Relaxed structures: Fm-3m Pt(100) on C2/m Nb2Se(001)

9 cells of Pt(100) on 3 of Nb2Se(001), with [02-1] along [1-30]; the film is strained by +4.6% and −1.3% in the plane and −2.6% along its normal. The learned potential PET-MAD placed the film on the substrate, for up to three pairs of terminations. DFT then relaxed up to 6 Å on each side of the interface, with the rest of the substrate held and the rest of the film rigid, and the same atoms of each slab alone.

The interface (Nb48Pt54Se24), relaxed in r2SCAN+rVV10:
126
Lattice="-5.1396 -6.9977 0 5.1396 -6.9977 0 0 0 40.96" pbc="T T F"
Se -0.004 -12.761 6.542
Se -1.717 -5.763 6.542
Se 1.709 -5.763 6.542
Nb -1.718 -10.77 6.762
Nb 1.709 -10.77 6.762
Nb -0.004 -3.773 6.762
Se -3.43 -8.759 6.934
Se -0.004 -8.759 6.934
Se 3.423 -8.759 6.934
Nb -3.428 -6.512 8.584
Nb -0.002 -6.512 8.584
Nb 3.424 -6.512 8.584
Nb -0.004 -11.076 8.805
Nb -1.717 -4.078 8.805
Nb 1.71 -4.078 8.805
Nb -1.717 -8.777 8.993
Nb 1.709 -8.777 8.993
Nb -0.004 -1.779 8.993
Nb 0 -13.385 10.91
Nb -1.713 -6.387 10.91
Nb 1.713 -6.387 10.91
Nb -1.713 -11.154 11.102
Nb 1.713 -11.154 11.102
Nb 0 -4.156 11.102
Nb -3.426 -8.759 11.315
Nb 0 -8.759 11.315
Nb 3.426 -8.759 11.315
Se -3.426 -6.427 12.9
Se 0 -6.427 12.9
Se 3.426 -6.427 12.9
Se -1.713 -9.424 13.305
Se 1.713 -9.424 13.305
Se 0 -2.426 13.305
Nb 0 -11.425 13.465
Nb -1.713 -4.428 13.465
Nb 1.713 -4.428 13.465
Nb -1.713 -10.387 15.752
Nb 1.713 -10.387 15.752
Nb 0 -3.39 15.752
Se 0 -12.389 15.912
Se -1.713 -5.391 15.912
Se 1.713 -5.391 15.912
Se -3.426 -8.388 16.317
Se 0 -8.388 16.317
Se 3.426 -8.388 16.317
Nb -3.426 -6.056 17.902
Nb 0 -6.056 17.902
Nb 3.426 -6.056 17.902
Nb 0 -10.659 18.115
Nb -1.713 -3.661 18.115
Nb 1.713 -3.661 18.115
Nb -1.711 -8.426 18.314
Nb 1.714 -8.426 18.32
Nb 0.001 -1.425 18.316
Nb -0.032 -12.96 20.195
Nb -1.707 -5.983 20.171
Nb 1.716 -5.969 20.188
Nb -1.706 -10.726 20.421
Nb 1.709 -10.744 20.429
Nb -0.009 -3.751 20.395
Nb 0.027 -8.367 20.612
Nb 3.416 -8.376 20.61
Nb -3.437 -8.346 20.567
Se -3.425 -6.007 22.126
Se 0.018 -6.007 22.181
Se 3.429 -5.995 22.211
Se -1.7 -8.936 22.536
Se 1.739 -9.002 22.641
Se 0.007 -1.965 22.58
Nb 1.686 -3.931 22.769
Nb -1.712 -4.081 22.887
Nb -0.05 -11.068 23.037
Pt 0.377 -5.367 24.71
Pt 4.45 -6.178 24.822
Pt 1.65 -11.665 24.936
Pt 2.079 -7.755 24.913
Pt -1.935 -6.937 24.945
Pt 0.884 -1.494 24.909
Pt 2.854 -3.991 24.98
Pt -0.146 -9.362 25.062
Pt -1.316 -3.069 25.177
Pt -2.181 -8.906 26.839
Pt 0.114 -7.313 26.843
Pt 0.77 -3.55 26.844
Pt 4.101 -8.048 26.923
Pt -3.882 -6.592 26.884
Pt 2.398 -5.856 26.86
Pt -1.54 -5.091 26.935
Pt -0.397 -11.32 26.953
Pt 1.837 -9.681 26.956
Pt 1.6 -11.654 28.823
Pt -0.16 -9.313 28.788
Pt 2.127 -7.745 28.816
Pt -1.856 -7 28.802
Pt 4.442 -6.196 28.839
Pt 0.449 -5.427 28.827
Pt 2.712 -3.872 28.779
Pt -1.268 -3.102 28.791
Pt 0.998 -1.569 28.773
Pt -0.414 -11.262 30.693
Pt 1.87 -9.707 30.693
Pt -2.127 -8.929 30.693
Pt 4.154 -8.152 30.693
Pt 0.157 -7.374 30.693
Pt -3.84 -6.596 30.693
Pt 2.441 -5.819 30.693
Pt -1.556 -5.041 30.693
Pt 0.728 -3.486 30.693
Pt 1.584 -11.65 32.604
Pt -0.129 -9.317 32.604
Pt 2.155 -7.762 32.604
Pt -1.842 -6.985 32.604
Pt 4.44 -6.207 32.604
Pt 0.442 -5.43 32.604
Pt 2.726 -3.875 32.604
Pt -1.271 -3.097 32.604
Pt 1.013 -1.542 32.604
Pt -0.416 -11.26 34.467
Pt 1.868 -9.705 34.467
Pt -2.13 -8.927 34.467
Pt 4.152 -8.15 34.467
Pt 0.155 -7.372 34.467
Pt -3.843 -6.595 34.467
Pt 2.439 -5.817 34.467
Pt -1.558 -5.04 34.467
Pt 0.726 -3.485 34.467

The strained slab of Fm-3m Pt(100) alone (Pt54), relaxed in r2SCAN+rVV10:
54
Lattice="-5.1396 -6.9977 0 5.1396 -6.9977 0 0 0 23.04" pbc="T T F"
Pt 1.597 -11.629 6.818
Pt -0.115 -9.298 6.818
Pt 2.168 -7.742 6.818
Pt -1.83 -6.963 6.818
Pt 4.452 -6.186 6.818
Pt 0.454 -5.409 6.818
Pt 2.74 -3.855 6.818
Pt -1.258 -3.076 6.818
Pt 1.026 -1.522 6.818
Pt -0.402 -11.241 8.681
Pt 1.883 -9.685 8.681
Pt -2.114 -8.908 8.679
Pt 4.167 -8.13 8.68
Pt 0.169 -7.353 8.68
Pt -3.828 -6.575 8.68
Pt 2.453 -5.798 8.68
Pt -1.544 -5.02 8.681
Pt 0.74 -3.465 8.68
Pt 1.597 -11.629 10.577
Pt -0.117 -9.297 10.577
Pt 2.168 -7.741 10.577
Pt -1.83 -6.964 10.576
Pt 4.452 -6.186 10.577
Pt 0.454 -5.409 10.576
Pt 2.738 -3.854 10.577
Pt -1.258 -3.076 10.577
Pt 1.026 -1.521 10.576
Pt -0.402 -11.24 12.475
Pt 1.882 -9.685 12.475
Pt -2.115 -8.908 12.475
Pt 4.167 -8.13 12.475
Pt 0.169 -7.353 12.475
Pt -3.828 -6.575 12.475
Pt 2.453 -5.798 12.475
Pt -1.544 -5.02 12.475
Pt 0.74 -3.465 12.475
Pt 1.597 -11.629 14.385
Pt -0.117 -9.296 14.385
Pt 2.168 -7.741 14.385
Pt -1.83 -6.963 14.385
Pt 4.452 -6.186 14.385
Pt 0.454 -5.408 14.385
Pt 2.739 -3.853 14.385
Pt -1.259 -3.076 14.385
Pt 1.026 -1.521 14.385
Pt -0.404 -11.239 16.248
Pt 1.88 -9.683 16.248
Pt -2.117 -8.906 16.248
Pt 4.164 -8.128 16.248
Pt 0.167 -7.351 16.248
Pt -3.83 -6.573 16.248
Pt 2.451 -5.796 16.248
Pt -1.546 -5.018 16.248
Pt 0.738 -3.463 16.248
